Relaxed surfaces of GeO2 (Pbcn)

Miller indices refer to the conventional cell with roughly a = 4.3 Å, b = 5.3 Å, c = 4.8 Å. A slab's termination, or an adsorbate's site, needn't be the most stable one. Unless it was free, the lattice is the bulk crystal's, which may come from another functional.

A (021) slab with CO added as an adsorbate (1 C, 32 Ge and 65 O atoms), relaxed in r2SCAN with the first 48 atoms held:
98
Lattice="8.6207 0 0 0 10.9272 0 0 0 22.5161" pbc="T T F"
O 3.338 0.29 5.602
O 7.649 0.29 5.602
O 2.689 3.032 5.624
O 6.999 3.032 5.624
O 3.127 5.753 5.602
O 7.438 5.753 5.602
O 3.777 8.495 5.624
O 8.087 8.495 5.624
Ge 2.513 1.545 6.549
Ge 6.823 1.545 6.549
Ge 2.152 4.536 6.49
Ge 6.462 4.536 6.49
Ge 3.953 7.009 6.549
Ge 8.263 7.009 6.549
Ge 0.003 10 6.49
Ge 4.314 10 6.49
O 0.841 3.501 7.141
O 5.151 3.501 7.141
O 1.314 8.964 7.141
O 5.625 8.964 7.141
O 1.089 0.641 7.192
O 5.399 0.641 7.192
O 1.066 6.104 7.192
O 5.376 6.104 7.192
O 3.349 1.961 8.13
O 7.66 1.961 8.13
O 3.014 4.763 8.105
O 7.325 4.763 8.105
O 3.116 7.425 8.13
O 7.426 7.425 8.13
O 3.451 10.226 8.105
O 7.761 10.226 8.105
Ge 0.008 3.527 8.695
Ge 4.318 3.527 8.695
Ge 2.147 8.991 8.695
Ge 6.458 8.991 8.695
Ge 0.103 0.66 8.986
Ge 4.413 0.66 8.986
Ge 2.052 6.124 8.986
Ge 6.362 6.124 8.986
O 1.077 2.141 9.54
O 5.387 2.141 9.54
O 1.078 7.604 9.54
O 5.388 7.604 9.54
O 0.941 4.839 9.665
O 5.252 4.839 9.665
O 1.214 10.303 9.665
O 5.524 10.303 9.665
O 7.678 3.491 10.349
O 3.367 3.495 10.35
O 3.099 8.956 10.352
O 7.401 8.955 10.356
O 3.232 0.731 10.472
O 7.54 0.723 10.473
O 3.239 6.2 10.479
O 7.545 6.19 10.474
Ge 2.255 2.208 11.025
Ge 6.571 2.202 11.024
Ge 4.219 7.685 11.045
Ge 8.52 7.672 11.021
Ge 4.301 4.81 11.318
Ge 8.611 4.801 11.316
Ge 2.172 10.269 11.319
Ge 6.447 10.254 11.335
O 1.192 0.904 11.88
O 5.503 0.908 11.878
O 1.29 3.562 11.911
O 5.605 3.568 11.909
O 0.964 6.36 11.877
O 5.277 6.368 11.888
O 0.872 9.023 11.909
O 5.153 9.033 11.953
O 3.245 2.232 12.82
O 7.555 2.223 12.826
O 3.22 7.679 12.841
O 7.549 7.69 12.81
O 3.453 4.838 12.868
O 7.778 4.832 12.869
O 3.006 10.31 12.865
O 7.327 10.308 12.866
Ge 0.35 1.299 13.458
Ge 4.673 1.322 13.456
Ge 2.159 3.772 13.522
Ge 6.469 3.791 13.521
Ge 1.802 6.75 13.45
Ge 6.127 6.777 13.46
Ge 8.613 9.24 13.508
Ge 4.237 9.231 13.62
O 1.183 2.551 14.411
O 5.488 2.583 14.409
O 1.615 5.276 14.396
O 5.942 5.294 14.392
O 0.972 8.015 14.405
O 5.333 8.026 14.417
O 0.549 10.736 14.39
O 4.87 10.782 14.388
C 3.071 9.184 15.536
O 2.709 9.336 16.586

A (021) slab with CO added as an adsorbate (1 C, 32 Ge and 65 O atoms), relaxed in r2SCAN with the first 48 atoms held:
98
Lattice="8.6207 0 0 0 10.9272 0 0 0 22.5161" pbc="T T F"
O 3.338 0.29 5.602
O 7.649 0.29 5.602
O 2.689 3.032 5.624
O 6.999 3.032 5.624
O 3.127 5.753 5.602
O 7.438 5.753 5.602
O 3.777 8.495 5.624
O 8.087 8.495 5.624
Ge 2.513 1.545 6.549
Ge 6.823 1.545 6.549
Ge 2.152 4.536 6.49
Ge 6.462 4.536 6.49
Ge 3.953 7.009 6.549
Ge 8.263 7.009 6.549
Ge 0.003 10 6.49
Ge 4.314 10 6.49
O 0.841 3.501 7.141
O 5.151 3.501 7.141
O 1.314 8.964 7.141
O 5.625 8.964 7.141
O 1.089 0.641 7.192
O 5.399 0.641 7.192
O 1.066 6.104 7.192
O 5.376 6.104 7.192
O 3.349 1.961 8.13
O 7.66 1.961 8.13
O 3.014 4.763 8.105
O 7.325 4.763 8.105
O 3.116 7.425 8.13
O 7.426 7.425 8.13
O 3.451 10.226 8.105
O 7.761 10.226 8.105
Ge 0.008 3.527 8.695
Ge 4.318 3.527 8.695
Ge 2.147 8.991 8.695
Ge 6.458 8.991 8.695
Ge 0.103 0.66 8.986
Ge 4.413 0.66 8.986
Ge 2.052 6.124 8.986
Ge 6.362 6.124 8.986
O 1.077 2.141 9.54
O 5.387 2.141 9.54
O 1.078 7.604 9.54
O 5.388 7.604 9.54
O 0.941 4.839 9.665
O 5.252 4.839 9.665
O 1.214 10.303 9.665
O 5.524 10.303 9.665
O 7.656 3.418 10.3
O 3.401 3.496 10.357
O 7.511 6.254 10.429
O 3.101 8.958 10.377
O 7.432 8.97 10.363
O 3.229 0.74 10.457
O 7.556 0.714 10.51
O 3.255 6.196 10.512
Ge 6.534 2.188 10.938
Ge 2.252 2.228 11.03
Ge 4.245 7.676 10.986
Ge 8.542 7.653 11.026
Ge 4.32 4.794 11.325
Ge 6.506 10.245 11.34
Ge 2.18 10.305 11.319
Ge 8.418 4.767 11.512
O 1.178 0.921 11.927
O 5.564 0.866 11.912
O 5.698 3.533 11.93
O 1.364 3.551 11.948
O 5.274 6.339 11.888
O 1.056 6.499 11.903
O 5.216 8.961 11.935
O 0.902 9.111 11.956
O 3.266 2.19 12.716
O 7.593 7.63 12.777
O 3.199 10.394 12.807
O 7.271 10.246 12.946
O 3.656 4.763 12.974
O 3.235 7.747 12.96
O 7.643 2.32 13.06
Ge 4.445 1.02 13.38
Ge 6.224 6.685 13.384
Ge 2.241 3.833 13.504
Ge 1.737 6.877 13.496
Ge 0.034 9.338 13.548
Ge 0.506 1.41 13.564
Ge 6.326 3.442 13.636
Ge 4.387 9.09 13.58
O 6.451 5.111 14.203
O 1.615 5.335 14.325
O 5.238 2.322 14.416
O 5.402 7.83 14.428
O 0.589 10.821 14.433
O 1.414 2.599 14.503
O 0.919 8.107 14.487
O 4.864 10.569 14.473
O 7.412 3.014 16.02
C 6.766 2.445 16.811
O 6.147 1.892 17.612

A (021) slab with CO added as an adsorbate (1 C, 32 Ge and 65 O atoms), relaxed in HSE06+D4 with the first 48 atoms held:
98
Lattice="8.6207 0 0 0 10.9272 0 0 0 22.5161" pbc="T T F"
O 3.338 0.29 5.602
O 7.649 0.29 5.602
O 2.689 3.032 5.624
O 6.999 3.032 5.624
O 3.127 5.753 5.602
O 7.438 5.753 5.602
O 3.777 8.495 5.624
O 8.087 8.495 5.624
Ge 2.513 1.545 6.549
Ge 6.823 1.545 6.549
Ge 2.152 4.536 6.49
Ge 6.462 4.536 6.49
Ge 3.953 7.009 6.549
Ge 8.263 7.009 6.549
Ge 0.003 10 6.49
Ge 4.314 10 6.49
O 0.841 3.501 7.141
O 5.151 3.501 7.141
O 1.314 8.964 7.141
O 5.625 8.964 7.141
O 1.089 0.641 7.192
O 5.399 0.641 7.192
O 1.066 6.104 7.192
O 5.376 6.104 7.192
O 3.349 1.961 8.13
O 7.66 1.961 8.13
O 3.014 4.763 8.105
O 7.325 4.763 8.105
O 3.116 7.425 8.13
O 7.426 7.425 8.13
O 3.451 10.226 8.105
O 7.761 10.226 8.105
Ge 0.008 3.527 8.695
Ge 4.318 3.527 8.695
Ge 2.147 8.991 8.695
Ge 6.458 8.991 8.695
Ge 0.103 0.66 8.986
Ge 4.413 0.66 8.986
Ge 2.052 6.124 8.986
Ge 6.362 6.124 8.986
O 1.077 2.141 9.54
O 5.387 2.141 9.54
O 1.078 7.604 9.54
O 5.388 7.604 9.54
O 0.941 4.839 9.665
O 5.252 4.839 9.665
O 1.214 10.303 9.665
O 5.524 10.303 9.665
O 3.374 3.49 10.337
O 7.693 3.489 10.341
O 3.091 8.957 10.335
O 7.401 8.953 10.334
O 3.228 0.733 10.463
O 7.542 0.723 10.458
O 3.233 6.191 10.455
O 7.546 6.183 10.457
Ge 2.257 2.219 11.022
Ge 6.577 2.206 11.001
Ge 4.199 7.67 11.005
Ge 8.505 7.663 11.003
Ge 0.022 4.791 11.312
Ge 4.299 4.806 11.296
Ge 2.161 10.272 11.296
Ge 6.471 10.265 11.294
O 5.511 0.902 11.849
O 0.953 6.376 11.85
O 1.2 0.909 11.859
O 1.326 3.573 11.917
O 5.606 3.563 11.875
O 5.264 6.373 11.852
O 0.848 9.034 11.875
O 5.163 9.03 11.877
O 3.25 2.215 12.804
O 7.544 2.224 12.769
O 3.48 4.83 12.837
O 7.784 4.823 12.841
O 3.217 7.692 12.779
O 7.527 7.684 12.785
O 2.987 10.28 12.843
O 7.287 10.276 12.843
Ge 0.348 1.331 13.415
Ge 4.676 1.311 13.408
Ge 1.786 6.801 13.41
Ge 6.104 6.784 13.414
Ge 6.479 3.792 13.463
Ge 4.303 9.254 13.477
Ge 8.614 9.267 13.475
Ge 2.226 3.781 13.567
O 1.611 5.331 14.33
O 5.931 5.291 14.329
O 0.51 10.772 14.333
O 4.833 10.761 14.339
O 1.148 2.574 14.365
O 5.513 2.566 14.355
O 5.266 8.03 14.359
O 0.963 8.055 14.357
C 3.406 3.746 15.524
O 3.792 3.905 16.558

A (021) slab (20 Ge and 40 O atoms), relaxed in r2SCAN+rVV10:
60
Lattice="4.2994 0 0 0 10.909 0 0 0 24.8233" pbc="T T F"
O 3.135 1.598 6.848
O 3.314 7.053 6.848
O 3.766 4.339 6.86
O 2.683 9.794 6.86
Ge 2.138 0.386 7.728
Ge 0.011 5.841 7.728
Ge 3.963 2.857 7.792
Ge 2.486 8.312 7.792
O 1.076 1.93 8.438
O 1.294 4.772 8.401
O 1.073 7.385 8.438
O 0.856 10.227 8.401
O 3.023 0.604 9.335
O 3.426 6.058 9.335
O 3.134 3.257 9.377
O 3.315 8.712 9.377
Ge 2.165 4.817 9.94
Ge 4.284 10.271 9.94
Ge 2.083 1.939 10.239
Ge 0.066 7.393 10.239
O 1.122 3.426 10.781
O 1.028 8.881 10.781
O 0.958 0.647 10.906
O 1.192 6.101 10.906
O 3.142 4.809 11.6
O 3.307 10.264 11.6
O 3.279 2.04 11.704
O 3.17 7.495 11.704
Ge 0.003 3.517 12.263
Ge 2.146 8.971 12.263
Ge 4.296 0.643 12.56
Ge 2.153 6.097 12.56
O 1.021 2.12 13.119
O 1.129 7.574 13.119
O 0.993 4.805 13.223
O 1.157 10.26 13.223
O 3.341 3.513 13.918
O 3.108 8.968 13.918
O 3.178 0.733 14.042
O 3.271 6.188 14.042
Ge 2.216 2.221 14.584
Ge 4.233 7.675 14.584
Ge 0.015 4.797 14.884
Ge 2.135 10.252 14.884
O 1.165 0.903 15.447
O 0.984 6.357 15.447
O 1.276 3.556 15.488
O 0.873 9.011 15.488
O 3.223 2.23 16.385
O 3.443 4.842 16.422
O 3.226 7.684 16.385
O 3.006 10.297 16.422
Ge 0.336 1.303 17.032
Ge 1.813 6.757 17.032
Ge 2.161 3.773 17.096
Ge 4.288 9.228 17.096
O 1.164 2.562 17.975
O 1.617 5.275 17.963
O 0.986 8.016 17.975
O 0.533 10.729 17.963

A (011) slab (12 Ge and 24 O atoms), relaxed in r2SCAN+rVV10:
36
Lattice="4.2994 0 0 0 7.137 0 0 0 24.132" pbc="T T F"
O 2.696 0.515 6.778
O 1.073 4.807 7.322
O 3.418 3.125 7.583
Ge 1.994 6.224 7.617
Ge 2.375 1.793 8.031
O 0.973 0.314 8.416
O 3.334 5.749 8.715
Ge 0.058 4.111 8.778
O 1.21 2.704 9.169
O 3.144 1.216 9.591
Ge 0.018 6.926 9.858
O 1.033 5.342 10.029
O 3.188 3.744 10.413
Ge 2.169 2.18 10.857
O 1.02 0.732 11.114
O 3.33 6.428 11.347
Ge 2.195 4.949 11.427
O 1.159 3.375 11.836
O 3.309 1.784 12.296
Ge 0.045 0.209 12.705
O 1.181 5.867 12.785
O 3.17 4.426 13.018
Ge 0.019 2.979 13.275
O 1.039 1.414 13.719
O 3.183 6.953 14.103
Ge 2.168 5.369 14.274
O 0.995 3.942 14.541
O 3.36 2.454 14.963
Ge 2.208 1.047 15.354
O 1.185 6.546 15.417
O 3.123 4.844 15.716
Ge 0.226 3.365 16.101
O 1.268 2.033 16.549
Ge 4.144 6.071 16.515
O 3.222 0.351 16.81
O 0.546 4.643 17.354

A (111) slab (16 Ge and 32 O atoms), relaxed in r2SCAN+rVV10:
48
Lattice="6.4167 0 0 2.8807 6.1994 0 0 0 24.4325" pbc="T T F"
O 5.06 0.837 6.979
O 2.476 0.564 7.241
O 3.432 4.98 7.325
O 7.031 4.59 7.812
Ge 3.74 1.655 7.916
Ge 5.116 5.121 7.881
O 5.13 3.157 7.989
Ge 8.517 5.818 8.141
Ge 6.89 2.832 8.482
O 2.379 2.8 8.621
O 6.804 1.056 8.934
O 4.269 0.742 9.367
O 5.039 5.365 9.709
O 2.501 5.153 9.947
O 6.907 3.406 10.214
Ge 0.855 0.309 10.577
Ge 2.362 3.417 10.555
O 4.181 3.041 10.691
O 2.241 1.534 10.937
Ge 4.08 1.139 11.112
Ge 5.506 4.274 11.132
O 5.926 1.181 11.502
O 6.801 5.583 11.693
O 4.237 5.39 12.026
O 2.179 3.723 12.406
O 6.032 3.53 12.739
O 4.027 1.732 12.93
Ge 5.873 1.774 13.321
Ge 7.327 4.838 13.301
O 1.295 1.38 13.496
O 8.653 6.072 13.741
Ge 2.681 2.604 13.855
Ge 4.055 5.695 13.877
O 5.926 5.706 14.218
O 3.915 3.96 14.485
O 7.795 3.748 14.723
O 5.684 2.171 15.065
O 3.149 1.857 15.498
O 1.157 0.113 15.812
Ge 3.063 0.081 15.95
Ge 4.316 3.294 16.292
O 7.704 5.956 16.444
Ge 6.213 1.258 16.516
Ge 7.718 3.991 16.551
O 5.803 4.523 16.62
O 2.985 4.133 17.108
O 7.477 2.349 17.192
O 4.892 2.076 17.454

A (110) slab (16 Ge and 32 O atoms), relaxed in r2SCAN+rVV10:
48
Lattice="4.7634 0 0 0 6.836 0 0 0 26.2366" pbc="T T F"
O 2.11 2.811 6.964
O 0.272 6.229 6.964
O 2.74 0.322 7.624
O 4.405 3.74 7.624
Ge 3.467 2.031 7.766
Ge 3.678 5.449 7.766
O 0.341 1.573 8.43
O 2.041 4.991 8.43
Ge 1.215 3.31 8.51
Ge 1.167 6.728 8.51
O 2.737 2.511 9.359
O 4.408 5.929 9.359
O 1.993 0.128 10.247
O 0.389 3.546 10.247
Ge 3.593 2.766 10.968
Ge 3.552 6.184 10.968
O 4.384 1.089 11.053
O 2.762 4.507 11.053
Ge 1.191 0.643 11.944
O 2.002 2.314 11.864
Ge 1.191 4.061 11.944
O 0.38 5.732 11.864
O 4.396 3.261 12.609
O 2.749 6.679 12.609
O 0.367 0.871 13.627
O 2.015 4.289 13.627
Ge 3.573 0.071 14.293
Ge 3.572 3.489 14.293
O 2.761 1.818 14.372
O 4.384 5.236 14.372
O 0.38 3.043 15.184
O 2.002 6.461 15.184
Ge 1.17 1.366 15.268
Ge 1.211 4.784 15.268
O 4.375 0.586 15.99
O 2.77 4.004 15.99
O 2.026 1.621 16.878
O 0.356 5.039 16.878
Ge 3.548 0.822 17.726
Ge 3.597 4.24 17.726
O 4.423 2.559 17.807
O 2.722 5.977 17.807
Ge 1.296 2.101 18.47
Ge 1.086 5.519 18.47
O 0.358 0.392 18.613
O 2.024 3.81 18.613
O 2.654 1.321 19.272
O 4.491 4.739 19.272

A (010) slab (8 Ge and 16 O atoms), relaxed in r2SCAN+rVV10:
24
Lattice="4.2994 0 0 0 4.7634 0 0 0 23.329" pbc="T T F"
O 1.115 2.545 6.847
O 3.184 4.6 6.847
Ge 2.15 1.191 7.409
Ge 0 3.573 8.011
O 0.995 0.308 8.436
O 3.304 2.074 8.436
O 1.003 2.739 9.588
O 3.296 4.406 9.588
Ge 0 1.191 9.893
Ge 2.15 3.573 10.792
O 1.152 0.373 11.076
O 3.147 2.008 11.076
O 1.152 2.755 12.253
O 3.147 4.39 12.253
Ge 2.15 1.191 12.537
Ge 0 3.573 13.436
O 1.003 0.357 13.741
O 3.296 2.024 13.741
O 0.995 2.69 14.893
O 3.304 4.455 14.893
Ge 0 1.191 15.318
Ge 2.15 3.573 15.92
O 1.115 0.163 16.482
O 3.184 2.219 16.482

A (021) slab (32 Ge and 64 O atoms), relaxed in r2SCAN+rVV10 with the first 36 atoms held:
96
Lattice="4.2994 0 0 0 10.909 0 0 0 31.7853" pbc="T T F"
Ge 0 0.631 12.565
Ge 2.15 6.085 12.565
O 0.999 2.118 13.12
O 1.15 7.572 13.12
O 0.999 4.782 13.232
O 1.15 10.237 13.232
O 3.3 3.537 13.912
O 3.149 8.992 13.912
O 3.149 0.748 14.024
O 3.3 6.202 14.024
Ge 2.15 2.234 14.579
Ge 0 7.689 14.579
Ge 0 4.791 14.886
Ge 2.15 10.245 14.886
O 1.15 0.823 15.441
O 0.999 6.277 15.441
O 1.15 3.488 15.553
O 0.999 8.942 15.553
O 3.149 2.243 16.233
O 3.3 7.697 16.233
O 3.149 4.907 16.345
O 3.3 10.362 16.345
Ge 0 0.94 16.9
Ge 2.15 6.394 16.9
Ge 2.15 3.496 17.206
Ge 0 8.95 17.206
O 1.15 4.983 17.761
O 0.999 10.437 17.761
O 0.999 2.193 17.873
O 1.15 7.648 17.873
O 3.3 0.948 18.553
O 3.149 6.403 18.553
O 3.3 3.613 18.665
O 3.149 9.067 18.665
Ge 0 5.1 19.22
Ge 2.15 10.554 19.22
O 3.136 1.605 6.849
O 3.313 7.06 6.849
O 3.764 4.345 6.86
O 2.685 9.799 6.86
Ge 2.142 0.392 7.728
Ge 0.008 5.846 7.728
Ge 3.965 2.864 7.794
Ge 2.484 8.318 7.794
O 1.076 1.933 8.441
O 1.289 4.774 8.402
O 1.074 7.387 8.441
O 0.861 10.229 8.402
O 3.026 0.607 9.335
O 3.423 6.062 9.335
O 3.131 3.261 9.377
O 3.318 8.716 9.377
Ge 2.161 4.819 9.938
Ge 4.289 10.273 9.938
Ge 2.082 1.941 10.241
Ge 0.067 7.396 10.241
O 1.118 3.427 10.785
O 1.031 8.881 10.785
O 0.961 0.646 10.911
O 1.189 6.1 10.911
O 3.142 4.814 11.594
O 3.307 10.268 11.594
O 3.274 2.039 11.703
O 3.175 7.494 11.703
Ge 4.284 3.519 12.262
Ge 2.165 8.973 12.262
Ge 0.015 2.212 19.523
Ge 2.135 7.666 19.523
O 1.025 3.691 20.082
O 1.125 9.145 20.082
O 1.158 0.917 20.192
O 0.992 6.371 20.192
O 3.339 5.084 20.874
O 3.11 10.539 20.874
O 3.181 2.303 21
O 3.268 7.758 21
Ge 2.217 3.789 21.544
Ge 4.232 9.244 21.544
Ge 2.139 0.912 21.847
Ge 0.011 6.366 21.847
O 1.168 2.469 22.408
O 0.982 7.924 22.408
O 1.274 5.123 22.45
O 0.876 10.577 22.45
O 3.224 3.798 23.344
O 3.226 9.252 23.344
O 3.01 0.956 23.384
O 3.439 6.41 23.384
Ge 0.334 2.867 23.991
Ge 1.815 8.321 23.991
Ge 2.157 5.339 24.058
Ge 4.292 10.793 24.058
O 0.536 1.386 24.925
O 1.163 4.125 24.936
O 1.614 6.84 24.925
O 0.987 9.58 24.936
